Relaxed surfaces of BaSr2Mg2Cu2P4 (P-3m1)

Miller indices refer to the conventional cell with roughly a = 4.2 Å, c = 15.9 Å. A slab's termination, or an adsorbate's site, needn't be the most stable one. Unless it was free, the lattice is the bulk crystal's, which may come from another functional.

A (10-13) slab (4 Ba, 8 Cu, 8 Mg, 16 P and 8 Sr atoms), relaxed in r2SCAN:
44
Lattice="4.2184 0 0 2.1092 19.4534 0 0 0 26.9151" pbc="T T F"
Mg 2.109 11.743 8.023
Sr 2.109 8.036 8.321
P 4.218 10.465 8.329
P 4.218 5.826 8.512
Ba 4.218 2.754 9.02
Cu 4.218 19.157 9.083
P 2.109 13.992 9.223
Cu 2.109 5.13 9.332
Sr 4.218 16.144 9.334
P 2.109 18.757 9.644
Mg 4.218 12.673 9.888
Mg 4.218 9.746 10.829
P 2.109 3.633 11.321
Sr 4.218 6.17 11.486
P 2.109 8.446 11.479
Cu 2.109 17.314 11.55
Ba 2.109 0.525 12.105
Cu 4.218 3.029 12.339
P 4.218 11.943 12.344
Sr 2.109 14.205 12.391
P 4.218 16.63 12.504
Mg 2.109 10.596 12.944
Mg 2.109 7.729 13.971
P 4.218 1.694 14.411
Sr 2.109 4.119 14.524
P 4.218 6.381 14.571
Cu 4.218 15.296 14.576
Ba 2.109 17.8 14.81
Cu 2.109 1.011 15.365
P 2.109 9.878 15.436
Sr 4.218 12.155 15.429
P 2.109 14.692 15.595
Mg 4.218 8.578 16.086
Mg 4.218 5.652 17.027
P 4.218 19.021 17.271
Sr 4.218 2.18 17.581
Cu 2.109 13.194 17.583
P 2.109 4.333 17.692
Cu 2.109 18.621 17.832
Ba 4.218 15.571 17.895
P 4.218 12.499 18.403
P 4.218 7.86 18.586
Sr 2.109 10.289 18.594
Mg 2.109 6.582 18.892

A (10-12) slab (8 Ba, 16 Cu, 16 Mg, 32 P and 16 Sr atoms), relaxed in r2SCAN:
88
Lattice="8.4369 0 0 0 17.6551 0 0 0 29.103" pbc="T T F"
Ba 0 7.451 8.175
Cu 2.132 4.533 8.544
Cu 6.305 4.533 8.544
Mg 0 14.777 8.779
Mg 4.218 14.77 8.799
P 4.218 4.092 9.175
P 0 4.345 9.197
P 2.109 13.539 9.293
P 6.328 13.539 9.293
Sr 2.123 1.689 9.372
Sr 6.314 1.689 9.372
P 0 17.169 9.587
P 4.218 17.158 9.601
Sr 4.218 11.188 9.682
Sr 0 11.286 9.798
P 2.051 8.932 10.103
P 6.386 8.932 10.103
Mg 2.107 16.004 10.473
Mg 6.33 16.004 10.473
Cu 4.218 8.44 11.073
Cu 0 8.413 11.242
Cu 0 3.237 11.35
Ba 2.185 5.915 11.314
Ba 6.251 5.915 11.314
Cu 4.218 3.171 11.368
Mg 2.115 13.282 11.894
Mg 6.322 13.282 11.894
P 2.102 2.702 12.419
P 6.335 2.702 12.419
Sr 0 0.299 12.668
Sr 4.218 0.29 12.677
P 0 12.084 12.734
P 4.218 12.067 12.698
P 2.108 15.672 13.01
P 6.329 15.672 13.01
Sr 2.124 9.79 13.09
Sr 6.313 9.79 13.09
P 0 7.374 13.393
P 4.218 7.405 13.382
Mg 0 14.467 13.827
Mg 4.218 14.463 13.809
Ba 0 4.308 14.534
Cu 2.118 6.9 14.487
Cu 6.319 6.9 14.487
Cu 2.101 1.684 14.616
Cu 6.336 1.684 14.616
Ba 4.218 4.276 14.569
Mg 0 11.776 15.294
Mg 4.218 11.771 15.276
P 0 1.178 15.721
P 4.218 1.21 15.71
Sr 2.094 16.448 16.013
Sr 6.343 16.448 16.013
P 2.111 10.567 16.093
P 6.326 10.567 16.093
Sr 0 8.294 16.426
Sr 4.218 8.285 16.435
P 0 14.172 16.405
P 4.218 14.154 16.369
P 2.116 5.882 16.684
P 6.32 5.882 16.684
Mg 2.104 12.957 17.209
Mg 6.333 12.957 17.209
Cu 0 5.412 17.735
Ba 2.033 2.669 17.789
Ba 6.404 2.669 17.789
Cu 4.218 5.347 17.753
Cu 4.218 0.17 17.861
Cu 0 0.144 18.03
Mg 2.112 10.235 18.63
Mg 6.325 10.235 18.63
P 2.168 17.307 19
P 6.269 17.307 19
Sr 4.218 14.952 19.305
Sr 0 15.051 19.421
P 0 9.08 19.502
P 4.218 9.07 19.515
Sr 2.096 6.894 19.731
Sr 6.341 6.894 19.731
P 2.109 12.699 19.81
P 6.328 12.699 19.81
P 4.218 4.239 19.906
P 0 4.492 19.928
Mg 0 11.469 20.304
Mg 4.218 11.462 20.324
Cu 2.087 4.051 20.559
Cu 6.35 4.051 20.559
Ba 4.218 1.133 20.928

A (0001) slab (1 Ba, 2 Cu, 2 Mg, 4 P and 2 Sr atoms), relaxed in r2SCAN:
11
Lattice="4.2184 0 0 -2.1092 3.6533 0 0 0 30.0012" pbc="T T F"
Mg 2.109 1.218 8.019
P 0 2.436 8.63
Sr 0 0 10.635
P 2.109 1.218 12.709
Cu 0 2.436 12.697
Ba 0 0 15.001
Cu 2.109 1.218 17.304
P 0 2.436 17.292
Sr 0 0 19.366
P 2.109 1.218 21.371
Mg 0 2.436 21.982

A (10-14) slab (4 Ba, 8 Cu, 8 Mg, 16 P and 8 Sr atoms), relaxed in r2SCAN:
44
Lattice="4.2184 0 0 0 21.7223 0 0 0 25.205" pbc="T T F"
P 0 19.873 7.779
Sr 2.109 0.226 8.07
Mg 2.109 18.591 8.124
Cu 2.109 3.228 8.344
Ba 0 6.152 8.738
P 0 9.246 8.725
P 0 2.744 8.84
Sr 2.109 11.399 8.78
Mg 2.109 15.025 8.9
P 0 13.767 9.079
Cu 2.109 8.427 9.444
P 2.109 17.175 10.281
Cu 0 0.981 10.459
Mg 0 15.806 10.836
Sr 0 19.533 10.821
P 2.109 6.719 11.177
P 2.109 0.178 11.319
Ba 2.109 3.508 11.451
Mg 0 12.794 11.507
Sr 0 9.172 11.712
P 2.109 11.427 12.004
Cu 0 5.953 12.072
Cu 2.109 20.288 13.133
P 0 14.814 13.201
Sr 2.109 17.069 13.493
Mg 2.109 13.447 13.698
Ba 0 1.01 13.754
P 0 4.341 13.886
P 0 19.522 14.028
Sr 2.109 6.708 14.384
Mg 2.109 10.435 14.368
Cu 2.109 3.537 14.746
P 0 9.066 14.924
Cu 0 17.814 15.761
P 2.109 12.474 16.126
Mg 0 11.216 16.305
P 2.109 1.775 16.365
Sr 0 14.842 16.425
P 2.109 16.995 16.48
Ba 2.109 20.089 16.467
Cu 0 1.29 16.861
Sr 0 4.293 17.135
Mg 0 7.65 17.081
P 2.109 6.368 17.426
